Relaxed structures: Pm-3m ScF3(110) on R-3c IrF3(10-14)

3 cells of ScF3(110) on 2 of IrF3(10-14), with [1-11] along [20-2-1]; the film is strained by +3.7% and −1.0% in the plane and −1.6% along its normal. The learned potential PET-MAD placed the film on the substrate, for up to three pairs of terminations. DFT then relaxed up to 6 Å on each side of the interface, with the rest of the substrate held and the rest of the film rigid, and the same atoms of each slab alone.

The interface (147 F, 28 Ir and 21 Sc atoms), relaxed in r2SCAN+rVV10:
196
Lattice="0 7.2403 0 -9.7763 0 0 0 0 51.84" pbc="T T F"
F -8.506 2.891 6.706
F -3.617 2.891 6.706
F -6.16 6.505 6.7
F -1.272 6.505 6.7
F -8.888 0.326 7.83
F -4 0.326 7.83
F -5.779 3.947 7.826
F -0.89 3.947 7.826
Ir -9.764 2.15 7.923
Ir -4.876 2.15 7.923
Ir -4.904 5.771 7.922
Ir -0.016 5.771 7.922
F -6.497 1.281 8.852
F -1.608 1.281 8.852
F -8.173 4.904 8.856
F -3.285 4.904 8.856
F -5.651 6.006 9.749
F -0.763 6.006 9.749
F -9.017 2.381 9.752
F -4.128 2.381 9.752
Ir -7.339 1.646 10.627
Ir -2.451 1.646 10.627
F -6.468 3.455 10.616
F -1.58 3.455 10.616
Ir -7.327 5.267 10.627
Ir -2.439 5.267 10.627
F -8.199 7.075 10.612
F -3.311 7.075 10.612
F -5.692 0.902 11.506
F -0.804 0.902 11.506
F -8.973 4.521 11.506
F -4.085 4.521 11.506
F -8.122 2.024 12.453
F -3.234 2.024 12.453
F -6.543 5.644 12.453
F -1.655 5.644 12.453
Ir -4.888 1.28 13.31
Ir 0 1.28 13.31
F -5.753 3.09 13.31
F -0.865 3.09 13.31
Ir -4.888 4.9 13.31
Ir 0 4.9 13.31
F -8.911 6.71 13.31
F -4.023 6.71 13.31
F -6.543 0.536 14.166
F -1.655 0.536 14.166
F -8.122 4.156 14.166
F -3.234 4.156 14.166
F -8.987 1.704 15.105
F -4.099 1.704 15.105
F -5.678 5.324 15.105
F -0.789 5.324 15.105
Ir -7.332 0.96 15.961
Ir -2.444 0.96 15.961
F -6.467 2.77 15.961
F -1.579 2.77 15.961
Ir -7.332 4.58 15.961
Ir -2.444 4.58 15.961
F -8.197 6.39 15.961
F -3.309 6.39 15.961
F -5.678 0.216 16.817
F -0.789 0.216 16.817
F -8.987 3.836 16.817
F -4.099 3.836 16.817
F -8.122 1.384 17.756
F -3.234 1.384 17.756
F -6.543 5.004 17.756
F -1.655 5.004 17.756
Ir -4.888 0.64 18.612
Ir 0 0.64 18.612
F -5.753 2.45 18.612
F -0.865 2.45 18.612
Ir -4.888 4.26 18.612
Ir 0 4.26 18.612
F -8.911 6.07 18.612
F -4.023 6.07 18.612
F -8.122 3.516 19.469
F -3.234 3.516 19.469
F -6.543 7.136 19.469
F -1.655 7.136 19.469
F -4.088 1.041 20.398
F -8.988 1.054 20.415
F -5.624 4.663 20.424
F -0.839 4.714 20.388
F -1.594 2.107 21.248
Ir -7.324 0.335 21.267
Ir -2.453 0.286 21.282
F -6.442 2.134 21.256
Ir -7.292 3.946 21.26
Ir -2.468 3.922 21.265
F -3.335 5.726 21.287
F -8.172 5.755 21.283
F -8.991 3.305 22.1
F -5.629 6.853 22.095
F -4.053 3.047 22.153
F -0.812 6.859 22.235
F -8.117 0.839 23.039
F -6.353 4.317 23.018
F -1.74 4.473 23.032
F -3.3 0.591 23.086
F -0.911 2.153 23.846
Ir -0.005 3.945 23.843
Ir -0.048 0.353 23.968
F -5.779 1.588 23.993
Ir -4.845 3.368 23.976
F -4.019 5.205 24.006
F -8.95 5.771 24.015
Ir -4.935 7.01 23.953
F -8.163 3.411 24.879
F -6.547 6.315 24.905
F -3.448 2.391 25.11
F -1.683 7.202 25.086
F -9.052 1.113 25.647
F -0.768 4.42 25.601
F -5.636 3.785 25.751
F -4.368 6.993 25.946
Sc -2.729 0.978 26.489
Sc -9.273 3.124 26.616
Sc -6.181 5.498 26.704
F -1.236 2.133 26.964
F -7.835 4.614 27.101
F -3.793 1.977 27.876
F -2.109 6.827 27.867
F -6.647 7.033 27.885
F -8.333 2.07 27.992
F -0.33 4.319 28.081
F -5.024 4.692 28.081
F -9.253 6.87 29.24
Sc -1.126 5.654 29.292
Sc -7.61 0.834 29.361
F -6.023 2.101 29.426
Sc -4.358 3.242 29.358
F -2.713 4.399 29.396
F -8.441 2.035 30.734
F -3.553 2.035 30.734
F -5.182 4.449 30.734
F -0.294 4.449 30.734
F -6.812 6.862 30.734
F -1.923 6.862 30.734
Sc -2.738 0.829 32.136
F -1.109 2.035 32.136
Sc -9.256 3.242 32.136
F -7.626 4.449 32.136
Sc -5.997 5.655 32.136
F -4.367 6.862 32.136
F -8.441 2.035 33.539
F -3.553 2.035 33.539
F -5.182 4.449 33.539
F -0.294 4.449 33.539
F -6.812 6.862 33.539
F -1.923 6.862 33.539
Sc -7.626 0.829 34.942
F -5.997 2.035 34.942
Sc -4.367 3.242 34.942
F -2.738 4.449 34.942
Sc -1.109 5.655 34.942
F -9.256 6.862 34.942
F -8.441 2.035 36.344
F -3.553 2.035 36.344
F -5.182 4.449 36.344
F -0.294 4.449 36.344
F -6.812 6.862 36.344
F -1.923 6.862 36.344
Sc -2.738 0.829 37.747
F -1.109 2.035 37.747
Sc -9.256 3.242 37.747
F -7.626 4.449 37.747
Sc -5.997 5.655 37.747
F -4.367 6.862 37.747
F -8.441 2.035 39.15
F -3.553 2.035 39.15
F -5.182 4.449 39.15
F -0.294 4.449 39.15
F -6.812 6.862 39.15
F -1.923 6.862 39.15
Sc -7.625 0.829 40.536
F -5.996 2.037 40.492
Sc -4.366 3.243 40.536
F -2.738 4.45 40.492
Sc -1.107 5.656 40.536
F -9.255 6.864 40.492
F -8.353 1.934 42.036
F -3.635 2.118 42.021
F -5.094 4.348 42.036
F -0.376 4.531 42.021
F -1.835 6.761 42.036
F -6.894 6.944 42.021
F -1.104 2.02 43.092
F -7.622 4.433 43.092
F -4.363 6.847 43.092
Sc -2.743 0.826 43.245
Sc -9.261 3.24 43.245
Sc -6.002 5.653 43.245
F -2.787 0.864 45.07
F -9.304 3.277 45.07
F -6.046 5.691 45.07

The strained slab of Pm-3m ScF3(110) alone (63 F and 21 Sc atoms), relaxed in r2SCAN+rVV10:
84
Lattice="0 7.2403 0 -9.7763 0 0 0 0 33.6" pbc="T T F"
F -2.718 0.79 6.673
F -9.227 3.208 6.675
F -5.98 5.615 6.676
Sc -2.726 0.803 8.488
Sc -9.243 3.217 8.49
Sc -5.985 5.629 8.49
F -1.099 2.014 8.684
F -7.617 4.427 8.696
F -4.357 6.839 8.686
F -8.345 1.915 9.713
F -3.632 2.103 9.709
F -5.08 4.33 9.711
F -0.377 4.518 9.707
F -1.823 6.746 9.713
F -6.89 6.933 9.707
Sc -7.616 0.801 11.204
Sc -4.357 3.214 11.204
Sc -1.099 5.628 11.204
F -5.987 2.009 11.251
F -2.728 4.422 11.253
F -9.245 6.833 11.251
F -8.431 2.007 12.592
F -3.543 2.007 12.592
F -5.173 4.421 12.592
F -0.284 4.421 12.592
F -6.802 6.834 12.592
F -1.914 6.834 12.592
Sc -2.728 0.801 13.995
F -1.099 2.007 13.995
Sc -9.246 3.214 13.995
F -7.617 4.421 13.995
Sc -5.987 5.627 13.995
F -4.358 6.834 13.995
F -8.431 2.007 15.398
F -3.543 2.007 15.398
F -5.173 4.421 15.398
F -0.284 4.421 15.398
F -6.802 6.834 15.398
F -1.914 6.834 15.398
Sc -7.617 0.801 16.8
F -5.987 2.007 16.8
Sc -4.358 3.214 16.8
F -2.728 4.421 16.8
Sc -1.099 5.627 16.8
F -9.246 6.834 16.8
F -8.431 2.007 18.203
F -3.543 2.007 18.203
F -5.173 4.421 18.203
F -0.284 4.421 18.203
F -6.802 6.834 18.203
F -1.914 6.834 18.203
Sc -2.728 0.801 19.606
F -1.099 2.007 19.606
Sc -9.246 3.214 19.606
F -7.617 4.421 19.606
Sc -5.987 5.627 19.606
F -4.358 6.834 19.606
F -8.431 2.007 21.008
F -3.543 2.007 21.008
F -5.173 4.421 21.008
F -0.284 4.421 21.008
F -6.802 6.834 21.008
F -1.914 6.834 21.008
Sc -7.615 0.801 22.395
F -5.987 2.009 22.351
Sc -4.356 3.215 22.395
F -2.728 4.422 22.351
Sc -1.097 5.628 22.395
F -9.245 6.836 22.351
F -8.343 1.907 23.894
F -3.625 2.09 23.88
F -5.084 4.32 23.894
F -0.366 4.503 23.88
F -1.825 6.733 23.894
F -6.884 6.917 23.88
F -1.095 1.992 24.951
F -7.612 4.405 24.951
F -4.353 6.819 24.951
Sc -2.734 0.798 25.104
Sc -9.251 3.212 25.104
Sc -5.992 5.625 25.104
F -2.777 0.836 26.928
F -9.295 3.249 26.928
F -6.036 5.663 26.928

The interface (147 F, 28 Ir and 21 Sc atoms), relaxed in r2SCAN+rVV10:
196
Lattice="0 7.2403 0 -9.7763 0 0 0 0 53.76" pbc="T T F"
F -5.306 1.744 7.197
F -0.418 1.744 7.197
F -9.393 5.361 7.194
F -4.505 5.361 7.194
F -8.884 0.145 8.97
F -3.996 0.145 8.97
Ir -4.893 1.946 9.017
Ir -0.004 1.946 9.017
F -5.795 3.764 8.979
F -0.907 3.764 8.979
Ir -4.896 5.565 9.018
Ir -0.008 5.565 9.018
F -6.483 1.272 10.023
F -1.594 1.272 10.023
F -8.18 4.901 10.023
F -3.292 4.901 10.023
F -8.977 2.373 10.897
F -4.088 2.373 10.897
F -5.688 5.992 10.899
F -0.8 5.992 10.899
Ir -7.327 1.666 11.808
Ir -2.438 1.666 11.808
F -6.47 3.479 11.796
F -1.582 3.479 11.796
Ir -7.34 5.286 11.809
Ir -2.452 5.286 11.809
F -8.196 7.099 11.794
F -3.308 7.099 11.794
F -5.685 0.898 12.679
F -0.797 0.898 12.679
F -8.981 4.516 12.678
F -4.093 4.516 12.678
F -8.122 2.024 13.622
F -3.234 2.024 13.622
F -6.543 5.644 13.622
F -1.655 5.644 13.622
Ir -4.888 1.28 14.479
Ir 0 1.28 14.479
F -5.753 3.09 14.479
F -0.865 3.09 14.479
Ir -4.888 4.9 14.479
Ir 0 4.9 14.479
F -8.911 6.71 14.479
F -4.023 6.71 14.479
F -6.543 0.536 15.335
F -1.655 0.536 15.335
F -8.122 4.156 15.335
F -3.234 4.156 15.335
F -8.987 1.704 16.273
F -4.099 1.704 16.273
F -5.678 5.324 16.273
F -0.789 5.324 16.273
Ir -7.332 0.96 17.13
Ir -2.444 0.96 17.13
F -6.467 2.77 17.13
F -1.579 2.77 17.13
Ir -7.332 4.58 17.13
Ir -2.444 4.58 17.13
F -8.197 6.39 17.13
F -3.309 6.39 17.13
F -5.678 0.216 17.986
F -0.789 0.216 17.986
F -8.987 3.836 17.986
F -4.099 3.836 17.986
F -8.122 1.384 18.925
F -3.234 1.384 18.925
F -6.543 5.004 18.925
F -1.655 5.004 18.925
Ir -4.888 0.64 19.781
Ir 0 0.64 19.781
F -5.753 2.45 19.781
F -0.865 2.45 19.781
Ir -4.888 4.26 19.781
Ir 0 4.26 19.781
F -8.911 6.07 19.781
F -4.023 6.07 19.781
F -8.122 3.516 20.637
F -3.234 3.516 20.637
F -6.543 7.136 20.637
F -1.655 7.136 20.637
F -8.959 1.049 21.564
F -4.121 1.065 21.588
F -5.71 4.668 21.572
F -0.783 4.679 21.57
Ir -7.334 0.25 22.443
Ir -2.441 0.344 22.416
F -1.564 2.149 22.44
Ir -2.437 3.953 22.437
F -8.182 5.675 22.418
F -3.303 5.766 22.416
F -6.455 2.051 22.473
Ir -7.318 3.859 22.466
F -0.714 6.891 23.142
F -5.657 6.804 23.28
F -8.873 2.973 23.417
F -4.046 3.199 23.394
F -1.514 4.45 24.142
F -3.191 0.76 24.234
F -8.12 0.562 24.265
F -6.519 4.281 24.256
F -8.903 5.337 25.005
Ir -0.05 7.124 25.012
Ir -4.882 0.051 25.09
Ir -0.009 3.552 25.127
F -3.969 5.498 25.098
F -0.898 1.721 25.158
Ir -4.846 3.692 25.21
F -5.739 1.874 25.255
F -6.413 6.557 26.102
F -8.452 2.636 26.35
F -3.252 3.141 26.321
F -0.917 4.447 26.669
F -4.209 0.311 26.928
F -5.694 4.246 26.927
F -9.283 7.176 26.891
Sc -2.265 3.757 28.03
Sc -5.478 6.195 27.973
Sc -8.7 1.462 28.09
F -0.795 2.304 28.091
F -3.658 5.202 28.127
F -6.985 0.429 28.271
F -3.203 2.572 29.309
F -8.04 2.852 29.317
F -1.313 4.94 29.367
F -6.341 5.066 29.384
F -4.691 0.075 29.481
F -9.473 0.234 29.481
F -2.231 0.209 30.758
Sc -3.902 1.372 30.776
F -5.544 2.585 30.772
Sc -7.128 3.85 30.802
Sc -0.609 6.229 30.781
F -8.747 5.057 30.874
F -9.584 0.201 32.182
F -4.696 0.201 32.182
F -7.955 2.614 32.182
F -3.067 2.614 32.182
F -6.325 5.028 32.182
F -1.437 5.028 32.182
F -7.14 0.201 33.585
Sc -8.77 1.407 33.585
F -0.623 2.614 33.585
Sc -2.252 3.821 33.585
F -3.881 5.028 33.585
Sc -5.511 6.234 33.585
F -9.584 0.201 34.988
F -4.696 0.201 34.988
F -7.955 2.614 34.988
F -3.067 2.614 34.988
F -6.325 5.028 34.988
F -1.437 5.028 34.988
F -2.252 0.201 36.39
Sc -3.881 1.407 36.39
F -5.511 2.614 36.39
Sc -7.14 3.821 36.39
F -8.77 5.028 36.39
Sc -0.623 6.234 36.39
F -9.584 0.201 37.793
F -4.696 0.201 37.793
F -7.955 2.614 37.793
F -3.067 2.614 37.793
F -6.325 5.028 37.793
F -1.437 5.028 37.793
F -7.14 0.201 39.196
Sc -8.77 1.407 39.196
F -0.623 2.614 39.196
Sc -2.252 3.821 39.196
F -3.881 5.028 39.196
Sc -5.511 6.234 39.196
F -9.584 0.201 40.598
F -4.696 0.201 40.598
F -7.955 2.614 40.598
F -3.067 2.614 40.598
F -6.325 5.028 40.598
F -1.437 5.028 40.598
F -2.251 0.199 41.941
F -5.51 2.613 41.941
F -8.769 5.026 41.941
Sc -3.88 1.407 41.985
Sc -7.138 3.82 41.985
Sc -0.621 6.234 41.985
F -9.666 0.118 43.47
F -4.608 0.301 43.484
F -3.149 2.532 43.47
F -7.867 2.715 43.484
F -6.407 4.945 43.47
F -1.349 5.128 43.484
F -7.136 0.216 44.541
F -0.618 2.629 44.541
F -3.877 5.043 44.541
Sc -8.775 1.41 44.694
Sc -2.257 3.823 44.694
Sc -5.516 6.237 44.694
F -8.818 1.372 46.518
F -2.301 3.785 46.518
F -5.559 6.199 46.518

The interface (147 F, 28 Ir and 21 Sc atoms), relaxed in r2SCAN+rVV10:
196
Lattice="0 7.2403 0 -9.7763 0 0 0 0 53.76" pbc="T T F"
F -8.953 5.048 7.277
F -4.065 5.048 7.277
F -6.319 6.458 7.971
F -1.43 6.458 7.971
F -5.797 3.789 8.838
F -0.908 3.789 8.838
F -8.917 0.142 8.875
F -4.029 0.142 8.875
Ir -4.927 1.953 8.924
Ir -0.039 1.953 8.924
Ir -4.899 5.587 8.886
Ir -0.011 5.587 8.886
F -6.654 1.358 9.705
F -1.766 1.358 9.705
F -8.162 4.792 9.828
F -3.273 4.792 9.828
F -8.974 2.412 10.688
F -4.086 2.412 10.688
F -5.756 6.077 10.679
F -0.868 6.077 10.679
Ir -7.348 1.655 11.577
Ir -2.46 1.655 11.577
F -6.47 3.461 11.587
F -1.581 3.461 11.587
Ir -7.345 5.265 11.59
Ir -2.457 5.265 11.59
F -8.217 7.078 11.581
F -3.328 7.078 11.581
F -5.692 0.905 12.453
F -0.804 0.905 12.453
F -8.981 4.486 12.462
F -4.093 4.486 12.462
F -8.122 2.024 13.402
F -3.234 2.024 13.402
F -6.543 5.644 13.402
F -1.655 5.644 13.402
Ir -4.888 1.28 14.258
Ir 0 1.28 14.258
F -5.753 3.09 14.258
F -0.865 3.09 14.258
Ir -4.888 4.9 14.258
Ir 0 4.9 14.258
F -8.911 6.71 14.258
F -4.023 6.71 14.258
F -6.543 0.536 15.115
F -1.655 0.536 15.115
F -8.122 4.156 15.115
F -3.234 4.156 15.115
F -8.987 1.704 16.053
F -4.099 1.704 16.053
F -5.678 5.324 16.053
F -0.789 5.324 16.053
Ir -7.332 0.96 16.91
Ir -2.444 0.96 16.91
F -6.467 2.77 16.91
F -1.579 2.77 16.91
Ir -7.332 4.58 16.91
Ir -2.444 4.58 16.91
F -8.197 6.39 16.91
F -3.309 6.39 16.91
F -5.678 0.216 17.766
F -0.789 0.216 17.766
F -8.987 3.836 17.766
F -4.099 3.836 17.766
F -8.122 1.384 18.704
F -3.234 1.384 18.704
F -6.543 5.004 18.704
F -1.655 5.004 18.704
Ir -4.888 0.64 19.561
Ir 0 0.64 19.561
F -5.753 2.45 19.561
F -0.865 2.45 19.561
Ir -4.888 4.26 19.561
Ir 0 4.26 19.561
F -8.911 6.07 19.561
F -4.023 6.07 19.561
F -8.122 3.516 20.417
F -3.234 3.516 20.417
F -6.543 7.136 20.417
F -1.655 7.136 20.417
F -8.961 1.079 21.329
F -4.098 1.071 21.344
F -0.799 4.674 21.349
F -5.705 4.675 21.355
Ir -7.354 0.295 22.235
Ir -2.436 0.365 22.195
F -1.581 2.176 22.202
Ir -7.358 3.922 22.235
Ir -2.462 3.981 22.242
F -8.232 5.73 22.246
F -3.317 5.801 22.247
F -6.481 2.108 22.255
F -8.977 3.152 23.14
F -0.772 6.897 23.058
F -4.106 3.378 23.246
F -5.809 6.775 23.272
F -3.355 0.935 23.826
F -8.221 0.681 23.98
F -6.659 4.351 24.036
F -1.586 4.408 23.996
Ir -4.795 0.119 24.938
F -0.936 1.652 24.865
Ir -0.083 3.462 24.932
Ir -0.018 7.093 24.926
F -5.774 1.894 24.997
Ir -4.998 3.739 25.037
F -4.01 5.522 24.997
F -8.949 5.275 25.057
F -8.468 2.536 26.067
F -3.541 3.217 26.165
F -1.223 6.403 26.343
F -3.539 0.626 26.383
F -5.869 6.715 26.502
F -1.13 3.683 26.601
F -6.146 3.933 26.699
Sc -7.572 2.97 27.847
Sc -4.557 0.262 28.03
F -6.078 1.601 28.017
F -9.021 4.422 28.037
Sc -1.229 5.153 27.968
F -3.043 6.075 28.238
F -8.58 1.638 29.122
F -0.444 6.534 29.199
F -3.642 1.52 29.293
F -1.855 3.824 29.294
F -5.509 6.341 29.269
F -6.822 3.891 29.415
Sc -9.33 0.409 30.632
Sc -2.83 2.763 30.694
F -4.407 4.031 30.692
Sc -6.103 5.174 30.744
F -7.758 6.386 30.708
F -1.203 1.557 30.751
F -8.534 1.572 32.084
F -3.646 1.572 32.084
F -6.905 3.986 32.084
F -2.017 3.986 32.084
F -5.275 6.399 32.084
F -0.387 6.399 32.084
Sc -4.46 0.365 33.487
F -6.09 1.572 33.487
Sc -7.719 2.779 33.487
F -9.349 3.986 33.487
Sc -1.202 5.192 33.487
F -2.831 6.399 33.487
F -8.534 1.572 34.889
F -3.646 1.572 34.889
F -6.905 3.986 34.889
F -2.017 3.986 34.889
F -5.275 6.399 34.889
F -0.387 6.399 34.889
Sc -9.349 0.365 36.292
F -1.202 1.572 36.292
Sc -2.831 2.779 36.292
F -4.46 3.986 36.292
Sc -6.09 5.192 36.292
F -7.719 6.399 36.292
F -8.534 1.572 37.695
F -3.646 1.572 37.695
F -6.905 3.986 37.695
F -2.017 3.986 37.695
F -5.275 6.399 37.695
F -0.387 6.399 37.695
Sc -4.46 0.365 39.098
F -6.09 1.572 39.098
Sc -7.719 2.779 39.098
F -9.349 3.986 39.098
Sc -1.202 5.192 39.098
F -2.831 6.399 39.098
F -8.534 1.572 40.5
F -3.646 1.572 40.5
F -6.905 3.986 40.5
F -2.017 3.986 40.5
F -5.275 6.399 40.5
F -0.387 6.399 40.5
F -1.201 1.571 41.843
F -4.46 3.984 41.843
F -7.719 6.398 41.843
Sc -9.347 0.365 41.887
Sc -2.829 2.778 41.887
Sc -6.088 5.192 41.887
F -8.616 1.49 43.372
F -3.558 1.673 43.386
F -2.099 3.903 43.372
F -6.816 4.086 43.386
F -5.357 6.317 43.372
F -0.299 6.5 43.386
F -6.085 1.587 44.442
F -9.344 4.001 44.442
F -2.827 6.414 44.442
Sc -4.466 0.368 44.596
Sc -7.724 2.781 44.596
Sc -1.207 5.195 44.596
F -4.509 0.33 46.42
F -7.768 2.743 46.42
F -1.25 5.157 46.42
